Relaxed structures from a DFT study of Si on Fe's site at the 1/2⟨111⟩ screw dislocation in Fe (Im-3m)

They can include metastable forms and reference structures, such as a clean host or a free molecule. Learned potentials proposed many of the starting structures, and made any amorphous part.

The defect in the perfect supercell (Fe215Si, net moment 479.5 μB), relaxed in RPBE with the first 36 atoms held:
216
Lattice="18.6945 0 -0.8262 10.5157 18.2137 0 0 0 7.4357" pbc="T T T"
Fe 7.01 8.095 0
Fe 10.516 10.119 0
Fe 21.031 12.142 0
Fe 17.526 14.166 0
Fe 9.347 8.095 0.826
Fe 5.842 10.119 0.826
Fe 16.358 12.142 0.826
Fe 19.863 14.166 0.826
Fe 8.179 6.071 1.652
Fe 8.179 10.119 1.652
Fe 18.695 12.142 1.652
Fe 18.695 16.19 1.652
Fe 7.01 8.095 2.479
Fe 10.516 10.119 2.479
Fe 21.031 12.142 2.479
Fe 17.526 14.166 2.479
Fe 9.347 8.095 3.305
Fe 5.842 10.119 3.305
Fe 16.358 12.142 3.305
Fe 19.863 14.166 3.305
Fe 8.179 6.071 4.131
Fe 8.179 10.119 4.131
Fe 18.695 12.142 4.131
Fe 18.695 16.19 4.131
Fe 7.01 8.095 4.957
Fe 10.516 10.119 4.957
Fe 21.031 12.142 4.957
Fe 17.526 14.166 4.957
Fe 9.347 8.095 5.783
Fe 5.842 10.119 5.783
Fe 16.358 12.142 5.783
Fe 19.863 14.166 5.783
Fe 8.179 6.071 6.61
Fe 8.179 10.119 6.61
Fe 18.695 12.142 6.61
Fe 18.695 16.19 6.61
Fe 7.011 0 0
Fe 14.022 0 0
Fe 3.503 2.025 -0.001
Fe 10.515 2.024 0
Si 17.526 2.025 0.001
Fe 7.011 4.048 0
Fe 14.021 4.048 0
Fe 3.506 6.073 0
Fe 10.515 6.072 0
Fe 17.526 6.072 0
Fe 14.02 8.096 0.001
Fe 21.032 8.097 -0.001
Fe 17.526 10.119 0
Fe 7.01 12.142 0
Fe 14.021 12.143 0
Fe 10.516 14.166 0
Fe 24.536 14.165 0.001
Fe 14.021 16.19 0
Fe 21.031 16.189 0
Fe 10.519 18.209 0
Fe 2.336 0.001 0.827
Fe 9.348 0 0.826
Fe 5.844 2.024 0.827
Fe 12.855 2.024 0.828
Fe 2.336 4.049 0.827
Fe 9.347 4.048 0.826
Fe 16.354 4.055 0.828
Fe 5.842 6.072 0.826
Fe 12.852 6.072 0.827
Fe 19.863 6.071 0.829
Fe 16.358 8.095 0.827
Fe 12.852 10.119 0.827
Fe 19.863 10.119 0.826
Fe 9.348 12.142 0.826
Fe 23.367 12.142 0.826
Fe 12.853 14.165 0.826
Fe 9.347 16.19 0.827
Fe 16.358 16.19 0.826
Fe 23.368 16.189 0.827
Fe 26.871 18.209 0.827
Fe 18.684 0.019 1.639
Fe 15.211 2.024 1.639
Fe 18.684 4.03 1.64
Fe 4.674 0.001 1.653
Fe 11.684 0 1.652
Fe 1.174 2.024 1.655
Fe 8.179 2.024 1.653
Fe 4.674 4.048 1.653
Fe 11.684 4.048 1.652
Fe 15.19 6.072 1.653
Fe 4.674 8.096 1.652
Fe 11.683 8.096 1.653
Fe 18.694 8.096 1.652
Fe 15.189 10.12 1.652
Fe 22.2 10.119 1.653
Fe 11.684 12.143 1.652
Fe 8.178 14.166 1.653
Fe 15.19 14.166 1.652
Fe 22.199 14.165 1.653
Fe 11.683 16.192 1.655
Fe 25.705 16.189 1.652
Fe 7.011 -0.001 2.479
Fe 14.022 0.002 2.478
Fe 3.505 2.025 2.479
Fe 10.516 2.024 2.478
Fe 17.527 2.024 2.489
Fe 7.011 4.048 2.478
Fe 14.022 4.046 2.479
Fe 21.029 4.05 2.479
Fe 3.506 6.072 2.479
Fe 10.515 6.072 2.478
Fe 17.528 6.071 2.479
Fe 14.02 8.098 2.481
Fe 21.032 8.096 2.478
Fe 17.526 10.12 2.479
Fe 7.01 12.141 2.479
Fe 14.021 12.142 2.479
Fe 10.516 14.166 2.478
Fe 24.535 14.163 2.48
Fe 14.021 16.19 2.479
Fe 21.031 16.189 2.478
Fe 2.334 -0.001 3.305
Fe 9.347 0 3.305
Fe 16.358 0 3.306
Fe 5.844 2.024 3.307
Fe 12.856 2.024 3.302
Fe 9.347 4.048 3.305
Fe 16.358 4.049 3.307
Fe 5.843 6.072 3.305
Fe 12.852 6.073 3.305
Fe 19.861 6.07 3.303
Fe 16.357 8.097 3.305
Fe 12.852 10.119 3.305
Fe 19.863 10.119 3.305
Fe 9.347 12.142 3.304
Fe 23.368 12.142 3.305
Fe 12.853 14.165 3.304
Fe 9.349 16.191 3.305
Fe 16.359 16.189 3.305
Fe 23.368 16.188 3.305
Fe 4.675 0 4.132
Fe 11.683 0 4.131
Fe 1.169 2.025 4.133
Fe 8.179 2.024 4.131
Fe 15.189 2.024 4.13
Fe 4.675 4.048 4.132
Fe 11.683 4.048 4.131
Fe 18.695 4.049 4.13
Fe 15.191 6.069 4.134
Fe 4.674 8.096 4.131
Fe 11.684 8.096 4.131
Fe 18.696 8.097 4.131
Fe 15.189 10.119 4.131
Fe 22.2 10.12 4.131
Fe 11.684 12.142 4.131
Fe 8.178 14.165 4.131
Fe 15.19 14.165 4.131
Fe 22.199 14.165 4.131
Fe 11.683 16.192 4.129
Fe 25.707 16.192 4.133
Fe 17.526 2.025 4.949
Fe 0 -0.001 4.957
Fe 7.011 0 4.957
Fe 14.024 -0.001 4.957
Fe 3.502 2.024 4.96
Fe 10.514 2.024 4.955
Fe 7.011 4.048 4.957
Fe 14.024 4.049 4.957
Fe 3.506 6.074 4.957
Fe 10.515 6.072 4.957
Fe 17.524 6.071 4.958
Fe 14.021 8.096 4.958
Fe 21.033 8.098 4.955
Fe 17.526 10.12 4.958
Fe 7.01 12.142 4.957
Fe 14.022 12.142 4.957
Fe 10.517 14.165 4.957
Fe 24.536 14.165 4.958
Fe 14.022 16.189 4.957
Fe 21.031 16.189 4.957
Fe 28.04 16.192 4.958
Fe 2.336 0.003 5.784
Fe 9.347 -0.001 5.784
Fe 16.369 0.018 5.797
Fe 5.842 2.024 5.784
Fe 12.853 2.024 5.784
Fe 19.841 2.024 5.798
Fe 2.336 4.046 5.784
Fe 9.347 4.048 5.784
Fe 16.368 4.03 5.797
Fe 5.843 6.072 5.784
Fe 12.852 6.072 5.784
Fe 19.864 6.072 5.784
Fe 16.358 8.096 5.784
Fe 12.852 10.119 5.783
Fe 19.864 10.12 5.783
Fe 9.348 12.141 5.783
Fe 23.368 12.143 5.783
Fe 12.854 14.164 5.782
Fe 16.359 16.19 5.784
Fe 23.368 16.189 5.784
Fe 4.674 0 6.611
Fe 11.684 0 6.609
Fe 8.179 2.024 6.609
Fe 15.184 2.024 6.609
Fe 4.674 4.048 6.61
Fe 11.684 4.047 6.609
Fe 18.698 4.054 6.609
Fe 15.19 6.07 6.608
Fe 4.675 8.097 6.609
Fe 11.684 8.095 6.61
Fe 18.695 8.096 6.609
Fe 15.19 10.118 6.61
Fe 22.2 10.12 6.61
Fe 11.684 12.141 6.61
Fe 8.179 14.166 6.61
Fe 15.19 14.166 6.61
Fe 22.199 14.166 6.61
Fe 11.684 16.19 6.61
Fe 25.706 16.191 6.608
